Relaxed structures from a DFT study of Br on Se's site in free-standing monolayer 1T-PtSe2

They can include metastable forms and reference structures, such as a clean host or a free molecule. Learned potentials proposed many of the starting structures, and made any amorphous part.

A slab (BrPt25Se49, charge +2, net moment 1 μB), relaxed in r2SCAN+rVV10:
75
Lattice="18.4222 0 0 -9.2111 15.9541 0 0 0 19" pbc="T T F"
Se 9.213 1.061 8.041
Se 7.354 4.253 8.029
Se 11.062 4.255 8.037
Se 5.505 7.441 8.032
Se 12.898 7.438 8.036
Se 9.201 7.45 8.022
Se -3.682 10.636 8.042
Se 3.667 10.647 8.047
Se 11.046 10.649 8.028
Se 7.362 10.658 8.032
Se 1.836 1.067 8.103
Se 5.52 1.054 8.05
Se 12.903 1.06 8.07
Se 16.58 1.072 8.116
Se 3.62 4.222 8.101
Se 14.791 4.224 8.114
Se -0.007 4.25 8.116
Se -1.836 7.441 8.069
Se 1.82 7.444 8.067
Se -0.008 10.639 8.063
Se -5.522 13.837 8.051
Se -1.84 13.825 8.053
Se 1.837 13.832 8.064
Se 5.517 13.848 8.069
Se 9.208 13.9 8.102
Pt 11.052 0.003 9.389
Pt 14.731 0.002 9.422
Pt 1.862 3.201 9.44
Pt 5.526 3.19 9.367
Pt 9.209 3.194 9.36
Pt 12.892 3.198 9.385
Pt -0.005 6.389 9.421
Pt 3.681 6.378 9.378
Pt 7.363 6.384 9.356
Pt 11.045 6.387 9.359
Pt 14.73 6.382 9.384
Pt -1.846 9.573 9.388
Pt 1.84 9.575 9.39
Pt 5.523 9.575 9.363
Pt 9.206 9.576 9.356
Pt 12.891 9.573 9.36
Pt -7.369 12.764 9.368
Pt -3.679 12.758 9.375
Pt 0.001 12.763 9.391
Pt 3.682 12.765 9.391
Pt 7.371 12.769 9.38
Pt -5.516 15.948 9.398
Pt 9.213 15.933 9.44
Pt -1.835 15.952 9.374
Pt 16.555 3.206 9.451
Se 3.713 2.12 10.737
Se 7.372 2.137 10.686
Se 11.05 2.143 10.697
Se 1.853 5.335 10.75
Se 5.539 5.318 10.701
Se 9.208 5.324 10.684
Se 12.877 5.33 10.709
Se -3.7 8.505 10.697
Se 0 8.52 10.731
Se 3.7 8.499 10.696
Se 7.375 8.505 10.685
Se 11.046 8.509 10.685
Se -5.533 11.693 10.687
Se -1.843 11.696 10.716
Se 1.851 11.696 10.722
Se 5.544 11.691 10.698
Se 9.217 11.689 10.702
Se -7.348 14.87 10.737
Se -3.667 14.881 10.712
Se 0.003 14.894 10.715
Se 3.676 14.886 10.732
Se 14.711 2.13 10.756
Se -1.857 5.342 10.754
Se 7.362 14.874 10.751
Br 0.003 2.124 10.978

A slab (BrPt25Se49, charge +1), relaxed in r2SCAN+rVV10:
75
Lattice="18.4222 0 0 -9.2111 15.9541 0 0 0 19" pbc="T T F"
Se 9.211 1.057 8.047
Se 7.358 4.25 8.038
Se 11.065 4.25 8.039
Se 5.518 7.438 8.038
Se 9.212 7.445 8.03
Se 12.904 7.437 8.038
Se -3.679 10.64 8.047
Se 3.679 10.64 8.047
Se 7.372 10.648 8.038
Se 11.051 10.648 8.037
Se 1.836 1.068 8.1
Se 5.517 1.056 8.06
Se 12.904 1.056 8.062
Se 16.584 1.068 8.101
Se -0.001 4.249 8.102
Se 3.629 4.224 8.101
Se 14.792 4.223 8.104
Se -1.831 7.442 8.062
Se 1.831 7.442 8.061
Se 0 10.637 8.061
Se -5.526 13.839 8.061
Se -1.842 13.826 8.061
Se 1.842 13.827 8.062
Se 5.525 13.839 8.062
Se 9.21 13.892 8.101
Pt 3.687 -0.001 9.405
Pt 7.369 0 9.38
Pt 11.052 0 9.381
Pt 1.862 3.204 9.432
Pt 5.524 3.192 9.375
Pt 9.211 3.191 9.363
Pt 12.897 3.193 9.378
Pt 16.559 3.203 9.433
Pt -3.685 6.38 9.377
Pt 0 6.388 9.406
Pt 3.686 6.38 9.376
Pt 7.37 6.381 9.36
Pt 11.053 6.382 9.361
Pt -5.527 9.573 9.363
Pt -1.843 9.574 9.381
Pt 1.843 9.574 9.38
Pt 5.527 9.572 9.363
Pt 9.211 9.572 9.36
Pt -3.685 12.763 9.38
Pt 0 12.764 9.384
Pt 3.684 12.763 9.381
Pt 7.371 12.764 9.376
Pt 11.05 12.764 9.376
Pt 9.21 15.932 9.431
Pt 5.522 15.952 9.407
Se 3.705 2.126 10.739
Se 7.369 2.139 10.688
Se 11.052 2.139 10.689
Se 14.717 2.126 10.74
Se -1.851 5.338 10.74
Se 1.852 5.338 10.739
Se 5.537 5.324 10.701
Se 9.211 5.322 10.683
Se 12.885 5.324 10.702
Se -3.696 8.505 10.689
Se 0 8.52 10.715
Se 3.696 8.504 10.688
Se 7.373 8.506 10.683
Se 11.05 8.507 10.683
Se -5.538 11.693 10.688
Se -1.847 11.698 10.706
Se 1.846 11.698 10.706
Se 5.537 11.693 10.689
Se 9.211 11.688 10.701
Se -7.358 14.874 10.738
Se -3.678 14.886 10.714
Se -0.001 14.895 10.706
Se 3.676 14.886 10.716
Se 7.357 14.873 10.738
Br 0 2.127 10.97

A slab (BrPt25Se49, net moment 1 μB), relaxed in r2SCAN+rVV10:
75
Lattice="18.4222 0 0 -9.2111 15.9541 0 0 0 19" pbc="T T F"
Se 14.614 4.326 7.892
Se 9.21 1.059 8.007
Se 12.918 1.053 8.006
Se 7.348 4.258 8.003
Se 11.025 4.26 7.97
Se -1.821 7.432 8.006
Se 1.845 7.433 8.04
Se 5.509 7.436 8.023
Se 9.189 7.458 7.991
Se 12.877 7.467 7.97
Se -3.68 10.64 8.007
Se 0.011 10.631 8.021
Se 3.684 10.636 8.024
Se 7.368 10.656 8.023
Se 11.04 10.652 8.003
Se -1.835 13.823 8.027
Se 1.853 13.82 8.021
Se 5.538 13.831 8.04
Se 1.857 1.055 8.137
Se 5.518 1.052 8.056
Se 16.641 1.056 8.103
Se 0.037 4.206 8.103
Se 3.617 4.214 8.104
Se -5.521 13.84 8.056
Se 9.213 13.906 8.104
Pt 11.063 0.002 9.329
Pt 9.205 3.192 9.32
Pt 12.883 3.204 9.289
Pt 16.53 3.22 9.299
Pt 7.364 6.383 9.333
Pt 11.043 6.388 9.297
Pt 14.72 6.386 9.289
Pt -5.53 9.577 9.32
Pt -1.839 9.564 9.329
Pt 5.526 9.573 9.345
Pt 9.207 9.576 9.333
Pt 0.009 12.758 9.345
Pt 14.747 0.006 9.365
Pt 5.532 3.187 9.365
Pt 0 6.37 9.365
Pt 3.681 6.374 9.371
Pt 1.845 9.568 9.352
Pt -7.362 12.761 9.365
Pt -3.673 12.755 9.353
Pt 3.69 12.764 9.352
Pt 7.374 12.77 9.371
Pt -5.503 15.94 9.421
Pt -1.829 15.948 9.353
Pt 1.879 3.179 9.473
Pt -9.182 15.928 9.473
Se 11.058 2.137 10.638
Se 14.723 2.169 10.631
Se -1.886 5.31 10.631
Se 9.215 5.321 10.638
Se 12.881 5.327 10.612
Se -3.691 8.5 10.638
Se 11.053 8.504 10.637
Se 7.383 2.128 10.668
Se 1.839 5.34 10.732
Se 5.542 5.318 10.686
Se -0.008 8.51 10.671
Se 3.693 8.506 10.672
Se 7.373 8.506 10.662
Se -5.52 11.687 10.668
Se -1.834 11.684 10.664
Se 1.847 11.697 10.674
Se 5.533 11.694 10.672
Se 9.219 11.686 10.686
Se -3.644 14.867 10.704
Se 0.018 14.891 10.664
Se 3.679 14.897 10.671
Se 7.348 14.882 10.732
Se 3.752 2.112 10.76
Se -7.321 14.84 10.76
Br 0.252 1.981 11.108

A slab (BrPt25Se49, net moment 1 μB), relaxed in r2SCAN+rVV10:
75
Lattice="18.4222 0 0 -9.2111 15.9541 0 0 0 19" pbc="T T F"
Se 3.812 4.328 7.893
Se 5.508 1.055 8.006
Se 9.216 1.061 8.006
Se 7.4 4.262 7.969
Se 11.078 4.261 8.001
Se -1.841 7.437 8.039
Se 1.826 7.434 8.005
Se 12.918 7.439 8.021
Se 5.549 7.469 7.969
Se 9.237 7.461 7.989
Se -3.68 10.639 8.023
Se -0.007 10.634 8.02
Se 3.685 10.642 8.005
Se 7.386 10.655 8.002
Se 11.059 10.659 8.022
Se -5.534 13.834 8.039
Se -1.849 13.823 8.02
Se 1.839 13.826 8.026
Se 1.787 1.059 8.103
Se 12.908 1.055 8.054
Se 16.57 1.058 8.136
Se -0.032 4.209 8.102
Se 14.81 4.216 8.102
Se 5.525 13.843 8.054
Se 9.214 13.909 8.103
Pt 7.364 0.005 9.329
Pt 1.894 3.222 9.302
Pt 5.543 3.207 9.29
Pt 9.221 3.195 9.319
Pt 3.706 6.388 9.289
Pt 7.383 6.39 9.296
Pt 11.062 6.386 9.332
Pt -5.522 9.576 9.343
Pt 1.844 9.567 9.328
Pt 5.535 9.58 9.319
Pt 9.219 9.579 9.332
Pt -0.005 12.761 9.345
Pt 3.679 0.009 9.365
Pt 12.895 3.189 9.363
Pt -3.677 6.376 9.369
Pt 0.004 6.374 9.364
Pt -1.841 9.571 9.351
Pt -7.37 12.773 9.37
Pt -3.686 12.766 9.352
Pt 3.677 12.758 9.352
Pt 7.367 12.764 9.364
Pt 5.508 15.944 9.419
Pt 1.834 15.951 9.352
Pt 16.548 3.182 9.471
Pt 9.187 15.931 9.472
Se 7.369 2.14 10.638
Se 3.704 2.172 10.631
Se 1.89 5.314 10.63
Se 5.545 5.33 10.611
Se 9.211 5.324 10.636
Se 3.695 8.503 10.637
Se 7.373 8.507 10.636
Se 11.043 2.131 10.667
Se -1.835 5.343 10.731
Se 12.884 5.321 10.684
Se -3.689 8.508 10.67
Se 0.012 8.514 10.67
Se 11.053 8.509 10.66
Se -5.529 11.697 10.671
Se -1.843 11.7 10.673
Se 1.838 11.687 10.663
Se 5.525 11.69 10.667
Se 9.207 11.689 10.685
Se -7.344 14.885 10.732
Se -3.675 14.899 10.671
Se -0.013 14.894 10.664
Se 3.648 14.87 10.703
Se 14.674 2.115 10.758
Se 7.326 14.842 10.759
Br -0.246 1.986 11.107

A slab (BrPt25Se49, charge +1), relaxed in HSE06:
75
Lattice="18.4601 0 0 -9.23 15.9869 0 0 0 19" pbc="T T F"
Se 9.23 7.461 8.045
Se 1.841 1.069 8.134
Se 5.528 1.057 8.092
Se 9.23 1.056 8.075
Se 12.932 1.057 8.092
Se 16.619 1.069 8.134
Se 3.632 4.23 8.13
Se 14.828 4.229 8.131
Se 0 4.258 8.134
Se 7.371 4.257 8.058
Se 11.088 4.257 8.059
Se -1.833 7.457 8.092
Se 1.833 7.457 8.092
Se 5.526 7.454 8.059
Se 12.934 7.453 8.059
Se -3.684 10.663 8.075
Se 0 10.66 8.094
Se 3.684 10.663 8.075
Se 7.384 10.672 8.058
Se 11.076 10.672 8.059
Se -5.535 13.869 8.092
Se -1.845 13.855 8.094
Se 1.845 13.855 8.094
Se 5.535 13.869 8.092
Se 9.23 13.924 8.129
Pt 7.385 0 9.389
Pt 11.075 0 9.389
Pt 1.864 3.209 9.448
Pt 5.537 3.199 9.381
Pt 9.23 3.198 9.362
Pt 12.922 3.199 9.381
Pt 16.596 3.208 9.449
Pt 0 6.401 9.417
Pt 3.693 6.394 9.381
Pt 7.385 6.395 9.355
Pt 11.075 6.395 9.355
Pt 14.767 6.394 9.381
Pt -5.539 9.592 9.362
Pt -1.847 9.594 9.389
Pt 1.847 9.594 9.389
Pt 5.538 9.592 9.362
Pt 9.23 9.592 9.355
Pt -3.692 12.789 9.389
Pt 0 12.79 9.396
Pt 3.691 12.789 9.389
Pt 7.385 12.789 9.381
Pt 11.074 12.789 9.381
Pt -5.534 15.984 9.416
Pt 5.533 15.984 9.417
Pt 9.23 15.965 9.448
Se 3.715 2.132 10.725
Se 7.386 2.147 10.67
Se 11.074 2.147 10.671
Se 14.745 2.133 10.726
Se -1.858 5.349 10.726
Se 1.858 5.349 10.726
Se 5.552 5.337 10.68
Se 9.23 5.336 10.657
Se 12.908 5.337 10.681
Se -3.706 8.521 10.671
Se 0 8.537 10.703
Se 3.706 8.521 10.671
Se 7.39 8.523 10.657
Se 11.07 8.523 10.657
Se -5.55 11.715 10.671
Se -1.851 11.721 10.694
Se 1.851 11.721 10.694
Se 5.55 11.714 10.671
Se 9.23 11.708 10.68
Se -7.373 14.901 10.725
Se -3.683 14.916 10.703
Se 0 14.927 10.694
Se 3.683 14.916 10.703
Se 7.373 14.9 10.725
Br 0 2.131 10.955

A slab (BrPt25Se49, charge -1), relaxed in r2SCAN+rVV10:
75
Lattice="18.4222 0 0 -9.2111 15.9541 0 0 0 19" pbc="T T F"
Se 14.394 4.453 7.762
Se 12.927 1.052 8.036
Se 11.004 4.267 7.999
Se -1.816 7.424 8.036
Se 9.176 7.466 8.047
Se 12.86 7.482 7.999
Se 5.522 1.051 8.13
Se 9.208 1.063 8.056
Se 7.343 4.263 8.062
Se 1.858 7.427 8.095
Se 5.506 7.435 8.092
Se -3.685 10.639 8.056
Se 0.021 10.625 8.061
Se 3.691 10.632 8.081
Se 7.367 10.66 8.092
Se 11.033 10.654 8.062
Se -5.518 13.837 8.13
Se -1.829 13.819 8.072
Se 1.863 13.815 8.061
Se 5.55 13.822 8.095
Se 1.873 1.046 8.229
Se 16.675 1.053 8.176
Se 0.057 4.177 8.176
Se 3.618 4.206 8.183
Se 9.22 13.909 8.182
Pt 12.874 3.212 9.297
Pt 16.548 3.21 9.323
Pt 11.04 6.389 9.332
Pt 14.708 6.39 9.297
Pt 11.072 0.004 9.364
Pt 14.757 0.015 9.404
Pt 5.541 3.181 9.44
Pt 9.197 3.191 9.373
Pt -0.003 6.357 9.404
Pt 3.681 6.368 9.441
Pt 7.362 6.383 9.397
Pt -5.534 9.585 9.373
Pt -1.836 9.555 9.364
Pt 1.847 9.563 9.403
Pt 5.526 9.573 9.41
Pt 9.207 9.578 9.397
Pt -3.663 12.749 9.409
Pt -7.353 12.756 9.44
Pt 0.017 12.754 9.387
Pt 3.695 12.764 9.403
Pt 7.379 12.773 9.441
Pt -1.819 15.943 9.409
Pt -5.488 15.932 9.504
Pt 1.893 3.165 9.564
Pt -9.163 15.923 9.564
Se 14.731 2.202 10.617
Se -1.911 5.287 10.617
Se 12.884 5.325 10.618
Se 7.383 2.106 10.747
Se 11.067 2.133 10.679
Se 9.221 5.317 10.684
Se -3.682 8.494 10.679
Se -0.013 8.503 10.709
Se 3.689 8.506 10.734
Se 7.374 8.506 10.729
Se 11.06 8.501 10.684
Se -5.501 11.698 10.747
Se -1.821 11.675 10.707
Se 1.849 11.696 10.722
Se 5.532 11.697 10.734
Se 0.032 14.885 10.706
Se 3.683 14.905 10.709
Se 1.829 5.339 10.794
Se 5.546 5.313 10.757
Se 9.225 11.686 10.757
Se -3.62 14.853 10.772
Se 7.344 14.892 10.794
Se 3.774 2.096 10.852
Se -7.297 14.829 10.852
Br 0.35 1.926 11.238

A slab (BrPt25Se49, charge -1, net moment 2 μB), relaxed in r2SCAN+rVV10:
75
Lattice="18.4222 0 0 -9.2111 15.9541 0 0 0 19" pbc="T T F"
Se 3.798 4.309 7.826
Se 14.634 4.31 7.827
Se 5.506 1.055 7.929
Se 9.216 1.067 7.901
Se 12.926 1.056 7.929
Se 7.387 4.26 7.88
Se 11.046 4.26 7.881
Se -1.837 7.436 7.891
Se 1.847 7.436 7.89
Se 5.544 7.459 7.879
Se 9.217 7.459 7.884
Se 12.889 7.459 7.881
Se -3.685 10.642 7.899
Se 0.005 10.635 7.891
Se 3.696 10.643 7.897
Se 7.385 10.652 7.901
Se 11.048 10.652 7.902
Se -5.53 13.837 7.949
Se -1.843 13.826 7.905
Se 1.853 13.826 7.904
Se 5.541 13.837 7.948
Se 0.005 4.199 7.978
Se 9.217 13.908 8.007
Se 1.796 1.044 8.051
Se 16.636 1.045 8.05
Pt 7.373 0 9.229
Pt 11.059 0 9.229
Pt 5.541 3.198 9.217
Pt 9.216 3.192 9.222
Pt 12.892 3.198 9.218
Pt 0.005 6.374 9.225
Pt 3.699 6.381 9.202
Pt 7.377 6.386 9.206
Pt 11.056 6.386 9.207
Pt 14.734 6.381 9.204
Pt -5.524 9.579 9.221
Pt -1.837 9.567 9.213
Pt 1.848 9.567 9.211
Pt 5.535 9.579 9.219
Pt 9.216 9.576 9.227
Pt -3.676 12.762 9.241
Pt 0.005 12.761 9.222
Pt 3.686 12.762 9.24
Pt 3.69 -0.001 9.298
Pt 14.743 -0.001 9.297
Pt 1.879 3.205 9.254
Pt 16.554 3.205 9.254
Pt -7.36 12.762 9.269
Pt 7.371 12.762 9.268
Pt 9.216 15.91 9.421
Se -1.855 5.326 10.536
Se 1.865 5.326 10.535
Se 5.54 5.325 10.531
Se 9.216 5.321 10.533
Se 12.892 5.325 10.533
Se -3.678 8.506 10.537
Se 0.006 8.514 10.537
Se 3.689 8.506 10.535
Se 7.372 8.507 10.54
Se 11.06 8.508 10.542
Se -1.83 11.69 10.547
Se 1.841 11.69 10.546
Se 0.005 14.889 10.546
Se 7.373 2.125 10.556
Se 11.059 2.125 10.556
Se 3.712 2.16 10.573
Se 14.722 2.16 10.572
Se -5.511 11.691 10.568
Se 5.521 11.69 10.567
Se 9.216 11.684 10.581
Se -3.65 14.882 10.58
Se 3.661 14.881 10.579
Se -7.314 14.842 10.664
Se 7.324 14.843 10.663
Br 0.006 1.811 11.174

A slab (BrPt25Se49, charge -1, net moment 2 μB), relaxed in HSE06:
75
Lattice="18.4601 0 0 -9.23 15.9869 0 0 0 19" pbc="T T F"
Se 3.813 4.324 7.815
Se 14.647 4.324 7.816
Se 5.512 1.056 7.927
Se 9.23 1.069 7.897
Se 12.948 1.057 7.927
Se 7.4 4.269 7.88
Se 11.06 4.269 7.88
Se -1.849 7.453 7.882
Se 1.849 7.453 7.882
Se 5.555 7.477 7.875
Se 9.23 7.475 7.882
Se 12.905 7.477 7.876
Se -3.7 10.664 7.893
Se 0 10.657 7.884
Se 3.7 10.664 7.893
Se 7.395 10.672 7.901
Se 11.065 10.672 7.901
Se -5.547 13.863 7.947
Se -1.852 13.854 7.9
Se 1.852 13.854 7.9
Se 5.547 13.864 7.947
Se 0 4.207 7.974
Se 9.23 13.934 8.008
Se 1.788 1.037 8.06
Se 16.672 1.038 8.061
Pt 7.383 -0.001 9.204
Pt 11.077 -0.001 9.204
Pt 1.877 3.209 9.23
Pt 5.551 3.205 9.191
Pt 9.23 3.198 9.199
Pt 12.909 3.205 9.191
Pt 16.583 3.209 9.23
Pt 0 6.387 9.194
Pt 3.706 6.399 9.172
Pt 7.388 6.399 9.183
Pt 11.072 6.399 9.183
Pt 14.754 6.399 9.173
Pt -5.541 9.597 9.196
Pt -1.846 9.587 9.183
Pt 1.846 9.587 9.183
Pt 5.541 9.597 9.195
Pt 9.23 9.595 9.204
Pt -7.38 12.786 9.246
Pt -3.688 12.787 9.215
Pt 0 12.786 9.194
Pt 3.688 12.787 9.215
Pt 7.38 12.786 9.246
Pt -5.537 15.983 9.277
Pt 5.537 15.983 9.277
Pt 9.23 15.935 9.419
Se 7.385 2.127 10.51
Se 11.075 2.127 10.51
Se 3.718 2.165 10.523
Se 14.742 2.165 10.523
Se -1.867 5.341 10.479
Se 1.867 5.341 10.479
Se 5.547 5.337 10.483
Se 9.23 5.331 10.49
Se 12.913 5.337 10.483
Se -3.69 8.526 10.488
Se 0 8.533 10.485
Se 3.69 8.526 10.488
Se 7.382 8.524 10.497
Se 11.078 8.524 10.497
Se -5.527 11.713 10.52
Se -1.838 11.713 10.498
Se 1.838 11.713 10.498
Se 5.527 11.713 10.52
Se 9.23 11.706 10.538
Se -3.66 14.909 10.534
Se 0 14.917 10.498
Se 3.66 14.909 10.534
Se -7.328 14.863 10.623
Se 7.329 14.863 10.623
Br 0 1.764 11.185

A slab (BrPt25Se49, charge -1), relaxed in HSE06:
75
Lattice="18.4601 0 0 -9.23 15.9869 0 0 0 19" pbc="T T F"
Se 3.81 4.322 7.809
Se 14.647 4.324 7.804
Se 5.51 1.055 7.92
Se 9.23 1.068 7.888
Se 12.95 1.055 7.919
Se 7.4 4.267 7.871
Se 11.058 4.268 7.87
Se -1.848 7.452 7.872
Se 1.849 7.452 7.873
Se 5.555 7.476 7.866
Se 9.229 7.474 7.873
Se 12.904 7.477 7.865
Se -3.7 10.664 7.883
Se 0 10.656 7.874
Se 3.7 10.663 7.883
Se 7.395 10.671 7.892
Se 11.065 10.672 7.892
Se -5.548 13.863 7.94
Se -1.852 13.853 7.892
Se 1.853 13.853 7.892
Se 5.548 13.863 7.94
Se 0.001 4.206 7.966
Se 9.23 13.934 8.002
Se 1.787 1.037 8.058
Se 16.674 1.036 8.056
Pt 11.077 -0.002 9.195
Pt 1.878 3.21 9.222
Pt 5.55 3.205 9.183
Pt 9.23 3.197 9.191
Pt 12.91 3.205 9.181
Pt 16.581 3.211 9.218
Pt 0 6.386 9.184
Pt 3.706 6.398 9.164
Pt 7.388 6.399 9.174
Pt 11.071 6.399 9.173
Pt 14.754 6.399 9.162
Pt -5.541 9.596 9.186
Pt -1.846 9.586 9.174
Pt 1.846 9.587 9.174
Pt 5.541 9.596 9.186
Pt 9.23 9.594 9.195
Pt -7.379 12.785 9.239
Pt -3.688 12.786 9.207
Pt 0 12.785 9.185
Pt 3.688 12.786 9.206
Pt 7.38 12.785 9.239
Pt -1.847 15.985 9.196
Pt -5.537 15.982 9.272
Pt 5.538 15.983 9.27
Pt 9.23 15.933 9.417
Se 7.386 2.126 10.502
Se 11.075 2.126 10.5
Se 3.718 2.165 10.517
Se 14.742 2.166 10.514
Se -1.867 5.341 10.469
Se 1.866 5.342 10.471
Se 5.547 5.336 10.475
Se 9.23 5.331 10.481
Se 12.913 5.336 10.473
Se -3.689 8.525 10.478
Se 0 8.532 10.476
Se 3.69 8.525 10.479
Se 7.382 8.523 10.488
Se 11.078 8.523 10.487
Se -5.526 11.711 10.512
Se -1.837 11.712 10.489
Se 1.838 11.712 10.488
Se 5.527 11.711 10.511
Se 9.23 11.704 10.53
Se -3.659 14.908 10.527
Se 0 14.917 10.489
Se 3.659 14.908 10.526
Se -7.327 14.86 10.618
Se 7.327 14.86 10.617
Br 0.003 1.747 11.196

A slab (BrPt25Se49, charge -2, net moment 3 μB), relaxed in r2SCAN+rVV10:
75
Lattice="18.4222 0 0 -9.2111 15.9541 0 0 0 19" pbc="T T F"
Se 3.776 4.312 7.804
Se 7.375 4.267 7.841
Se 11.045 4.267 7.841
Se 14.644 4.312 7.805
Se 9.21 7.45 7.846
Se 5.536 7.452 7.842
Se 12.883 7.451 7.841
Se -0.001 10.636 7.844
Se 7.371 10.629 7.843
Se 11.048 10.629 7.843
Se 9.209 13.726 7.807
Se -1.847 13.833 7.844
Se 1.845 13.832 7.844
Se 5.512 1.072 7.868
Se 9.21 1.076 7.85
Se 12.908 1.072 7.869
Se -1.841 7.435 7.869
Se 1.838 7.436 7.869
Se -3.693 10.635 7.85
Se 3.69 10.636 7.852
Se -5.539 13.84 7.869
Se 5.535 13.839 7.87
Se 1.802 1.089 7.963
Se 16.618 1.09 7.963
Se -0.002 4.213 7.963
Pt 3.677 0.007 9.212
Pt 7.365 0.005 9.173
Pt 11.054 0.005 9.174
Pt 14.742 0.007 9.214
Pt 1.863 3.207 9.243
Pt 5.53 3.199 9.18
Pt 9.21 3.194 9.178
Pt 12.889 3.199 9.18
Pt 16.556 3.208 9.245
Pt -0.001 6.379 9.213
Pt 3.689 6.387 9.18
Pt 7.368 6.386 9.173
Pt 11.051 6.386 9.172
Pt 14.73 6.387 9.181
Pt -5.528 9.576 9.179
Pt -1.843 9.574 9.174
Pt 1.84 9.574 9.175
Pt 5.525 9.576 9.18
Pt 9.21 9.575 9.174
Pt -3.688 12.768 9.173
Pt -0.002 12.767 9.165
Pt 3.685 12.768 9.175
Pt 7.369 12.761 9.181
Pt 11.05 12.761 9.181
Pt 9.21 15.932 9.245
Se 3.705 2.141 10.524
Se 7.364 2.121 10.51
Se 11.054 2.121 10.51
Se 14.712 2.141 10.526
Se -1.864 5.338 10.526
Se 1.861 5.337 10.525
Se 5.532 5.325 10.5
Se 9.21 5.318 10.497
Se 12.888 5.325 10.501
Se -3.675 8.515 10.511
Se -0.002 8.533 10.511
Se 3.672 8.514 10.512
Se 7.365 8.514 10.498
Se 11.055 8.514 10.497
Se -5.521 11.711 10.511
Se -1.841 11.705 10.491
Se 1.837 11.705 10.492
Se 5.518 11.711 10.512
Se 9.21 11.697 10.501
Se -7.367 14.87 10.525
Se -3.668 14.884 10.51
Se -0.002 14.891 10.49
Se 3.665 14.884 10.511
Se 7.364 14.869 10.526
Br -0.004 2.129 11.196

A slab (BrPt25Se49, charge -2, net moment 1 μB), relaxed in r2SCAN+rVV10:
75
Lattice="18.4222 0 0 -9.2111 15.9541 0 0 0 19" pbc="T T F"
Se 3.779 4.307 7.808
Se 7.372 4.262 7.847
Se 11.045 4.262 7.848
Se 14.637 4.31 7.811
Se 5.535 7.447 7.846
Se 12.882 7.444 7.848
Se -0.004 10.631 7.848
Se 7.369 10.625 7.847
Se 11.045 10.626 7.847
Se 9.21 13.716 7.81
Se -1.85 13.828 7.849
Se 1.843 13.829 7.849
Se 5.511 1.067 7.874
Se 9.207 1.071 7.857
Se 12.904 1.068 7.875
Se -1.845 7.431 7.875
Se 1.837 7.431 7.873
Se 9.208 7.445 7.851
Se -3.696 10.631 7.857
Se 3.688 10.631 7.855
Se -5.54 13.835 7.875
Se 5.534 13.835 7.874
Se 1.8 1.085 7.965
Se 16.614 1.084 7.964
Se -0.003 4.21 7.963
Pt 3.675 0.002 9.218
Pt 7.363 0 9.18
Pt 11.052 0 9.18
Pt 14.739 0.002 9.217
Pt 1.859 3.203 9.246
Pt 5.53 3.195 9.185
Pt 9.208 3.189 9.185
Pt 12.886 3.195 9.187
Pt 16.56 3.2 9.25
Pt -0.004 6.375 9.217
Pt 3.688 6.383 9.184
Pt 7.367 6.382 9.178
Pt 11.049 6.382 9.179
Pt 14.727 6.384 9.187
Pt -1.845 9.57 9.18
Pt 1.839 9.569 9.179
Pt 5.523 9.572 9.184
Pt 9.208 9.571 9.178
Pt 12.893 9.572 9.185
Pt -3.69 12.764 9.18
Pt -0.003 12.762 9.171
Pt 3.683 12.764 9.179
Pt 7.367 12.756 9.185
Pt 11.05 12.755 9.187
Pt 9.207 15.93 9.249
Se 3.703 2.138 10.528
Se 7.361 2.115 10.518
Se 11.054 2.115 10.518
Se 14.713 2.137 10.529
Se -1.865 5.331 10.528
Se 1.858 5.332 10.528
Se 5.53 5.321 10.505
Se 9.207 5.314 10.503
Se 12.885 5.321 10.509
Se -3.676 8.51 10.518
Se -0.003 8.528 10.516
Se 3.67 8.51 10.516
Se 7.363 8.509 10.502
Se 11.053 8.51 10.503
Se -5.523 11.709 10.519
Se -1.842 11.701 10.497
Se 1.836 11.7 10.496
Se 5.516 11.707 10.516
Se 9.207 11.691 10.507
Se -7.37 14.865 10.529
Se -3.671 14.88 10.517
Se -0.004 14.886 10.497
Se 3.664 14.879 10.516
Se 7.362 14.865 10.529
Br -0.007 2.125 11.192

A slab (BrPt25Se49, charge -2, net moment 1 μB), relaxed in r2SCAN+rVV10:
75
Lattice="18.4222 0 0 -9.2111 15.9541 0 0 0 19" pbc="T T F"
Se 14.368 4.457 7.629
Se 9.211 1.069 7.926
Se 12.936 1.052 7.932
Se 3.795 4.297 7.87
Se 7.375 4.255 7.92
Se 11.02 4.259 7.882
Se -1.84 7.433 7.871
Se 1.86 7.435 7.902
Se 5.537 7.454 7.917
Se 9.194 7.461 7.909
Se 12.864 7.467 7.867
Se -3.696 10.644 7.912
Se 0.012 10.633 7.897
Se 3.701 10.641 7.925
Se 11.034 10.649 7.927
Se 7.38 10.654 7.943
Se -1.84 13.824 7.924
Se 1.86 13.821 7.92
Se 5.502 1.05 7.979
Se 0.023 4.177 7.989
Se -5.53 13.832 7.998
Se 5.55 13.828 7.982
Se 1.8 1.023 8.124
Se 16.682 1.034 8.108
Se 9.219 13.909 8.064
Pt 11.067 0.001 9.239
Pt -1.83 3.187 9.244
Pt 12.88 3.208 9.19
Pt -0.003 6.363 9.212
Pt 3.691 6.373 9.236
Pt 7.368 6.382 9.243
Pt 11.048 6.384 9.207
Pt 14.713 6.386 9.161
Pt -5.532 9.581 9.237
Pt -1.839 9.559 9.207
Pt 1.846 9.562 9.228
Pt 0.009 12.756 9.236
Pt 14.755 0.007 9.314
Pt 1.874 3.191 9.302
Pt 5.538 3.189 9.268
Pt 9.206 3.188 9.254
Pt 5.53 9.576 9.256
Pt 9.21 9.572 9.26
Pt -7.353 12.749 9.315
Pt -3.67 12.753 9.269
Pt 3.688 12.761 9.266
Pt 7.371 12.761 9.317
Pt -1.832 15.948 9.261
Pt -5.514 15.94 9.36
Pt 9.237 15.894 9.509
Se 14.745 2.205 10.518
Se -1.883 5.298 10.465
Se 12.895 5.326 10.502
Se -3.671 8.494 10.537
Se -0.006 8.503 10.534
Se 7.359 2.101 10.613
Se 11.073 2.12 10.572
Se 3.709 2.152 10.631
Se 1.84 5.326 10.552
Se 5.533 5.32 10.574
Se 9.219 5.317 10.554
Se 3.678 8.501 10.564
Se 7.367 8.503 10.579
Se 11.065 8.499 10.553
Se -5.495 11.697 10.617
Se -1.821 11.675 10.558
Se 1.837 11.685 10.566
Se 5.514 11.689 10.605
Se 9.22 11.675 10.624
Se -3.63 14.864 10.624
Se 0.016 14.883 10.563
Se 3.662 14.889 10.594
Se -7.288 14.811 10.734
Se 7.314 14.844 10.709
Br 0.151 1.683 11.371
